Relaxed crystal structures

NbCoB (Pnma), no spin, relaxed in r2SCAN:
{"group": "Pnma", "cell": {"a": 5.814, "b": 3.33, "c": 6.717}, "sites": [["Nb", "4c", 0.0225, 0.25, 0.1825], ["Co", "4c", 0.1427, 0.25, 0.5608], ["B", "4c", 0.2752, 0.25, 0.8823]]}

NbCoC (Pnma), relaxed in r2SCAN:
{"group": "Pnma", "cell": {"a": 5.77, "b": 3.206, "c": 6.63}, "sites": [["Nb", "4c", 0.0278, 0.25, 0.1801], ["Co", "4c", 0.1455, 0.25, 0.5521], ["C", "4c", 0.259, 0.25, 0.8762]]}
